Relaxed surfaces of Nb2Te (P4/nmm)

Miller indices refer to the conventional cell with roughly a = 3.5 Å, c = 11.0 Å. A slab's termination, or an adsorbate's site, needn't be the most stable one. Unless it was free, the lattice is the bulk crystal's, which may come from another functional.

A (001) slab with H added as an adsorbate (HNb16Te8), relaxed in RPBE with the first 12 atoms held:
25
Lattice="6.96 0 0 0 6.96 0 0 0 22.3934" pbc="T T F"
Te 0.87 0.87 6.086
Te 4.35 0.87 6.086
Te 0.87 4.35 6.086
Te 4.35 4.35 6.086
Nb 2.61 2.61 7.594
Nb 6.09 2.61 7.594
Nb 2.61 6.09 7.594
Nb 6.09 6.09 7.594
Nb 0.87 0.87 9.176
Nb 4.35 0.87 9.176
Nb 0.87 4.35 9.176
Nb 4.35 4.35 9.176
Nb 2.604 2.604 10.717
Nb 6.096 2.604 10.717
Nb 2.604 6.097 10.717
Nb 6.096 6.097 10.717
Nb 4.35 4.351 12.212
Nb 4.35 0.872 12.315
Nb 0.87 4.35 12.315
Nb 0.87 0.872 12.463
Te 2.643 2.644 13.81
Te 6.057 2.644 13.81
Te 2.644 6.058 13.809
Te 6.056 6.058 13.809
H 0.87 0.871 14.28

A (001) slab with H added as an adsorbate (HNb16Te8), relaxed in RPBE with the first 12 atoms held:
25
Lattice="6.96 0 0 0 6.96 0 0 0 22.3934" pbc="T T F"
Te 0.87 0.87 6.086
Te 4.35 0.87 6.086
Te 0.87 4.35 6.086
Te 4.35 4.35 6.086
Nb 2.61 2.61 7.594
Nb 6.09 2.61 7.594
Nb 2.61 6.09 7.594
Nb 6.09 6.09 7.594
Nb 0.87 0.87 9.176
Nb 4.35 0.87 9.176
Nb 0.87 4.35 9.176
Nb 4.35 4.35 9.176
Nb 2.605 2.61 10.735
Nb 6.094 2.61 10.735
Nb 2.686 6.09 10.724
Nb 6.014 6.09 10.724
H 0.87 6.09 11.342
Nb 0.87 0.876 12.34
Nb 4.35 0.874 12.313
Nb 0.87 4.344 12.34
Nb 4.35 4.346 12.313
Te 2.611 2.61 13.837
Te 6.089 2.61 13.837
Te 2.626 6.09 13.857
Te 6.074 6.09 13.857

A (001) slab with N added as an adsorbate (NNb16Te8), relaxed in RPBE with the first 12 atoms held:
25
Lattice="6.96 0 0 0 6.96 0 0 0 22.3934" pbc="T T F"
Te 0.87 0.87 6.086
Te 4.35 0.87 6.086
Te 0.87 4.35 6.086
Te 4.35 4.35 6.086
Nb 2.61 2.61 7.594
Nb 6.09 2.61 7.594
Nb 2.61 6.09 7.594
Nb 6.09 6.09 7.594
Nb 0.87 0.87 9.176
Nb 4.35 0.87 9.176
Nb 0.87 4.35 9.176
Nb 4.35 4.35 9.176
Nb 2.604 2.603 10.732
Nb 6.097 2.603 10.733
Nb 2.604 6.097 10.732
Nb 6.097 6.097 10.733
Nb 4.35 4.35 12.157
Nb 4.35 0.87 12.335
Nb 0.87 4.35 12.335
Nb 0.871 0.87 12.463
Te 2.69 2.69 13.851
Te 6.011 2.69 13.852
Te 2.69 6.01 13.851
Te 6.011 6.01 13.852
N 0.866 0.87 14.327

A (001) slab with N added as an adsorbate (NNb16Te8), relaxed in RPBE with the first 12 atoms held:
25
Lattice="6.96 0 0 0 6.96 0 0 0 22.3934" pbc="T T F"
Te 0.87 0.87 6.086
Te 4.35 0.87 6.086
Te 0.87 4.35 6.086
Te 4.35 4.35 6.086
Nb 2.61 2.61 7.594
Nb 6.09 2.61 7.594
Nb 2.61 6.09 7.594
Nb 6.09 6.09 7.594
Nb 0.87 0.87 9.176
Nb 4.35 0.87 9.176
Nb 0.87 4.35 9.176
Nb 4.35 4.35 9.176
Nb 2.63 2.61 10.753
Nb 6.07 2.61 10.753
N 0.87 6.09 10.778
Nb 2.882 6.09 10.759
Nb 5.818 6.09 10.759
Nb 0.87 0.834 12.238
Nb 0.87 4.386 12.238
Nb 4.35 0.903 12.455
Nb 4.35 4.317 12.455
Te 2.54 2.61 13.843
Te 6.16 2.61 13.843
Te 2.625 6.09 13.916
Te 6.075 6.09 13.916

A (001) slab with S added as an adsorbate (Nb16STe8), relaxed in RPBE with the first 12 atoms held:
25
Lattice="6.96 0 0 0 6.96 0 0 0 22.3934" pbc="T T F"
Te 0.87 0.87 6.086
Te 4.35 0.87 6.086
Te 0.87 4.35 6.086
Te 4.35 4.35 6.086
Nb 2.61 2.61 7.594
Nb 6.09 2.61 7.594
Nb 2.61 6.09 7.594
Nb 6.09 6.09 7.594
Nb 0.87 0.87 9.176
Nb 4.35 0.87 9.176
Nb 0.87 4.35 9.176
Nb 4.35 4.35 9.176
Nb 2.599 2.62 10.722
Nb 6.1 2.62 10.722
Nb 2.599 6.079 10.722
Nb 6.1 6.079 10.722
Nb 4.35 0.87 12.16
Nb 0.87 0.87 12.35
Nb 4.35 4.35 12.35
Nb 0.87 4.35 12.516
Te 2.645 2.575 13.832
Te 6.055 2.575 13.832
Te 2.645 6.125 13.832
Te 6.055 6.125 13.832
S 0.87 4.35 15.301

A (001) slab with S added as an adsorbate (Nb16STe8), relaxed in RPBE with the first 12 atoms held:
25
Lattice="6.96 0 0 0 6.96 0 0 0 22.3934" pbc="T T F"
Te 0.87 0.87 6.086
Te 4.35 0.87 6.086
Te 0.87 4.35 6.086
Te 4.35 4.35 6.086
Nb 2.61 2.61 7.594
Nb 6.09 2.61 7.594
Nb 2.61 6.09 7.594
Nb 6.09 6.09 7.594
Nb 0.87 0.87 9.176
Nb 4.35 0.87 9.176
Nb 0.87 4.35 9.176
Nb 4.35 4.35 9.176
Nb 2.609 2.611 10.719
Nb 6.089 2.611 10.678
Nb 2.609 6.091 10.719
Nb 6.089 6.09 10.72
Nb 0.855 0.884 12.306
Nb 4.36 0.884 12.306
Nb 0.855 4.339 12.305
Nb 4.359 4.339 12.305
Te 2.607 2.611 13.844
Te 6.087 2.611 13.849
Te 2.607 6.092 13.826
Te 6.087 6.092 13.843
S 6.085 2.618 16.182

A (001) slab with OH added as an adsorbate (HNb16OTe8), relaxed in RPBE with the first 12 atoms held:
26
Lattice="6.96 0 0 0 6.96 0 0 0 22.3934" pbc="T T F"
Te 0.87 0.87 6.086
Te 4.35 0.87 6.086
Te 0.87 4.35 6.086
Te 4.35 4.35 6.086
Nb 2.61 2.61 7.594
Nb 6.09 2.61 7.594
Nb 2.61 6.09 7.594
Nb 6.09 6.09 7.594
Nb 0.87 0.87 9.176
Nb 4.35 0.87 9.176
Nb 0.87 4.35 9.176
Nb 4.35 4.35 9.176
Nb 2.587 2.587 10.716
Nb 6.109 2.593 10.717
Nb 2.593 6.109 10.717
Nb 6.114 6.114 10.716
Nb 4.35 4.35 12.175
Nb 4.347 0.875 12.313
Nb 0.875 4.347 12.313
Nb 0.867 0.867 12.554
Te 2.684 2.684 13.786
Te 6.039 2.667 13.806
Te 2.667 6.039 13.806
Te 6.013 6.013 13.777
O 0.986 0.986 14.971
H 0.407 0.407 15.496

A (001) slab with OH added as an adsorbate (HNb16OTe8), relaxed in RPBE with the first 12 atoms held:
26
Lattice="6.96 0 0 0 6.96 0 0 0 22.3934" pbc="T T F"
Te 0.87 0.87 6.086
Te 4.35 0.87 6.086
Te 0.87 4.35 6.086
Te 4.35 4.35 6.086
Nb 2.61 2.61 7.594
Nb 6.09 2.61 7.594
Nb 2.61 6.09 7.594
Nb 6.09 6.09 7.594
Nb 0.87 0.87 9.176
Nb 4.35 0.87 9.176
Nb 0.87 4.35 9.176
Nb 4.35 4.35 9.176
Nb 2.612 2.612 10.682
Nb 6.092 2.611 10.718
Nb 2.611 6.092 10.718
Nb 6.086 6.086 10.726
Nb 0.89 0.89 12.32
Nb 4.334 0.887 12.311
Nb 0.887 4.334 12.311
Nb 4.329 4.329 12.31
Te 2.593 2.593 13.829
Te 6.091 2.606 13.823
Te 2.606 6.091 13.823
Te 6.088 6.088 13.826
O 2.258 2.258 15.961
H 2.848 2.848 16.465

A (001) slab with Cl added as an adsorbate (ClNb16Te8), relaxed in RPBE with the first 12 atoms held:
25
Lattice="6.96 0 0 0 6.96 0 0 0 22.3934" pbc="T T F"
Te 0.87 0.87 6.086
Te 4.35 0.87 6.086
Te 0.87 4.35 6.086
Te 4.35 4.35 6.086
Nb 2.61 2.61 7.594
Nb 6.09 2.61 7.594
Nb 2.61 6.09 7.594
Nb 6.09 6.09 7.594
Nb 0.87 0.87 9.176
Nb 4.35 0.87 9.176
Nb 0.87 4.35 9.176
Nb 4.35 4.35 9.176
Nb 2.601 2.601 10.713
Nb 6.099 2.601 10.713
Nb 2.601 6.099 10.713
Nb 6.099 6.099 10.713
Nb 4.35 4.35 12.232
Nb 4.35 0.87 12.311
Nb 0.87 4.35 12.311
Nb 0.87 0.87 12.426
Te 2.634 2.634 13.8
Te 6.066 2.634 13.8
Te 2.634 6.066 13.8
Te 6.066 6.066 13.8
Cl 0.87 0.87 15.849

A (001) slab with Cl added as an adsorbate (ClNb16Te8), relaxed in RPBE with the first 12 atoms held:
25
Lattice="6.96 0 0 0 6.96 0 0 0 22.3934" pbc="T T F"
Te 0.87 0.87 6.086
Te 4.35 0.87 6.086
Te 0.87 4.35 6.086
Te 4.35 4.35 6.086
Nb 2.61 2.61 7.594
Nb 6.09 2.61 7.594
Nb 2.61 6.09 7.594
Nb 6.09 6.09 7.594
Nb 0.87 0.87 9.176
Nb 4.35 0.87 9.176
Nb 0.87 4.35 9.176
Nb 4.35 4.35 9.176
Nb 2.61 2.61 10.685
Nb 6.09 2.61 10.716
Nb 2.61 6.09 10.716
Nb 6.09 6.09 10.723
Nb 0.886 0.886 12.308
Nb 4.334 0.886 12.308
Nb 0.886 4.334 12.308
Nb 4.334 4.334 12.308
Te 2.61 2.61 13.824
Te 6.09 2.61 13.827
Te 2.61 6.09 13.827
Te 6.09 6.09 13.82
Cl 2.61 2.61 16.495
